Relaxed structures from a DFT study of the etch step (*Si)2(*SiH)Si(NH2) + HF(g) + H2O(g) → (*Si)(*SiH)SiF(NH2) + *SiH + H2O(g) (HF breaking the Si-Si back bond, with H2O as the proton's relay) on Si(100)-(2×1), with one NH2 and one H on each dimer, and every NH2 on the same side of the row

They can include metastable forms, forms that only their symmetry keeps from distorting, and reference structures, such as a clean host or a free molecule. Many lattices were held, and may come from another functional. Learned potentials proposed many of the starting structures, and made any amorphous part.

A slab (1 F, 29 H, 4 N and 56 Si atoms), relaxed in r2SCAN+rVV10 with the first 32 atoms held:
90
Lattice="10.8715 0 0 0 10.8715 0 0 0 25" pbc="T T F"
H 0.806 0.806 6.006
H 6.239 0.804 6
H 1.912 1.912 6.006
H 7.35 1.914 6
H 3.524 3.524 6.006
H 8.957 3.522 6
H 4.63 4.63 6.006
H 10.068 4.632 6
H 0.804 6.239 6
H 6.242 6.242 6.006
H 7.348 7.348 6.006
H 1.914 7.35 6
H 3.522 8.957 6
H 8.959 8.959 6.006
H 4.632 10.068 6
H 10.066 10.066 6.006
Si 0 0 6.928
Si 5.436 0 6.928
Si 2.718 2.718 6.928
Si 8.154 2.718 6.928
Si 0 5.436 6.928
Si 5.436 5.436 6.928
Si 2.718 8.154 6.928
Si 8.154 8.154 6.928
Si 4.077 1.359 8.287
Si 9.513 1.359 8.287
Si 1.359 4.077 8.287
Si 6.795 4.077 8.287
Si 4.077 6.795 8.287
Si 9.513 6.795 8.287
Si 1.359 9.513 8.287
Si 6.795 9.513 8.287
Si 2.728 0.014 9.631
Si 8.126 0.023 9.64
Si 5.44 2.698 9.646
Si 2.691 5.453 9.648
Si 0.023 8.111 9.639
Si 5.421 8.171 9.633
Si 10.857 2.744 9.654
Si 8.203 5.405 9.652
Si 4.048 4.062 10.941
Si 6.807 6.782 10.906
Si 9.505 9.491 10.892
Si 1.37 1.388 10.955
Si 4.083 9.553 11.013
Si 6.783 1.365 11.071
Si 9.559 4.086 11.122
Si 1.361 6.782 11.094
Si 5.434 5.424 12.207
Si 8.163 8.131 12.231
Si 10.865 10.845 12.19
Si 2.72 2.73 12.342
Si 2.718 8.228 12.378
Si 8.139 2.728 12.456
Si 5.435 10.848 12.459
Si 0.069 5.418 12.589
Si 9.531 1.227 13.632
Si 4.182 6.847 13.563
Si 6.707 4.154 13.715
Si 9.432 6.854 13.744
Si 6.862 9.414 13.708
Si 1.273 9.574 13.687
Si 4.007 1.361 13.753
Si 1.456 3.941 13.955
H 3.206 5.947 14.224
Si 2.158 0.467 14.949
Si 0.368 2.105 14.944
Si 7.609 5.948 14.941
Si 10.356 8.661 14.924
Si 8.645 10.36 14.931
Si 5.081 3.042 14.998
Si 5.905 7.666 14.955
Si 3.111 4.145 15.743
H 5.703 2.473 16.244
H 2.506 0.024 16.334
H 7.971 5.563 16.342
H 10.742 8.318 16.328
F 3.39 5.585 16.442
N 8.356 0.04 16.569
N 10.676 2.465 16.57
N 5.532 8.167 16.577
H 7.678 0.792 16.651
H 10.201 3.356 16.672
H 5.116 9.086 16.674
H 10.074 1.735 16.948
N 2.619 3.086 16.981
H 4.994 7.505 17.126
H 1.649 2.854 17.194
H 8.103 10.185 17.231
H 3.279 2.727 17.655

A slab (1 F, 29 H, 4 N and 56 Si atoms), relaxed in r2SCAN+rVV10 with the first 32 atoms held:
90
Lattice="10.8715 0 0 0 10.8715 0 0 0 25" pbc="T T F"
H 0.806 0.806 6.005
H 6.239 0.804 6
H 1.912 1.912 6.005
H 7.35 1.914 6
H 3.524 3.524 6.005
H 8.957 3.522 6
H 4.63 4.63 6.005
H 10.068 4.632 6
H 0.804 6.239 6
H 6.242 6.242 6.005
H 7.348 7.348 6.005
H 1.914 7.35 6
H 3.522 8.957 6
H 8.959 8.959 6.005
H 4.632 10.068 6
H 10.066 10.066 6.005
Si 0 0 6.928
Si 5.436 0 6.928
Si 2.718 2.718 6.928
Si 8.154 2.718 6.928
Si 0 5.436 6.928
Si 5.436 5.436 6.928
Si 2.718 8.154 6.928
Si 8.154 8.154 6.928
Si 4.077 1.359 8.287
Si 9.513 1.359 8.287
Si 1.359 4.077 8.287
Si 6.795 4.077 8.287
Si 4.077 6.795 8.287
Si 9.513 6.795 8.287
Si 1.359 9.513 8.287
Si 6.795 9.513 8.287
Si 8.131 0.028 9.639
Si 5.456 2.71 9.644
Si 10.854 2.736 9.634
Si 8.144 5.427 9.633
Si 2.699 5.462 9.645
Si 0.039 8.13 9.639
Si 2.751 10.824 9.648
Si 5.411 8.171 9.653
Si 1.37 1.345 10.901
Si 4.088 4.101 10.934
Si 9.529 9.517 10.895
Si 9.477 4.074 11.024
Si 6.768 6.787 10.953
Si 6.79 1.369 11.071
Si 1.373 6.796 11.091
Si 4.07 9.474 11.117
Si 2.73 2.712 12.203
Si 8.174 8.163 12.202
Si 0.028 10.855 12.224
Si 5.419 5.433 12.325
Si 10.809 5.44 12.394
Si 5.434 0.01 12.461
Si 8.174 2.718 12.459
Si 2.736 8.093 12.574
Si 1.328 3.973 13.573
Si 9.629 1.304 13.689
Si 4.004 1.446 13.711
Si 6.785 4.15 13.743
Si 9.463 6.894 13.696
Si 6.944 9.509 13.657
Si 1.307 9.593 13.742
Si 4.227 6.723 13.915
H 2.262 4.923 14.237
Si 2.207 0.545 14.935
Si 7.689 5.994 14.928
Si 10.37 8.682 14.935
Si 8.7 10.424 14.94
Si 0.488 2.269 14.95
Si 5.092 3.096 14.992
Si 6.055 7.797 14.957
Si 3.989 5.097 15.715
H 2.594 0.175 16.334
H 5.642 2.49 16.252
H 8.079 5.63 16.329
H 10.72 8.291 16.334
N 10.792 2.831 16.48
F 2.569 4.887 16.471
N 8.361 0.069 16.571
N 5.815 8.445 16.557
H 5.497 9.406 16.594
H 7.818 0.921 16.659
H 0.522 3.44 17.019
H 10.31 2.169 17.075
N 4.897 5.632 17.1
H 5.907 5.559 17.091
H 5.265 7.86 17.178
H 7.964 10.232 17.179
H 4.543 5.286 17.984
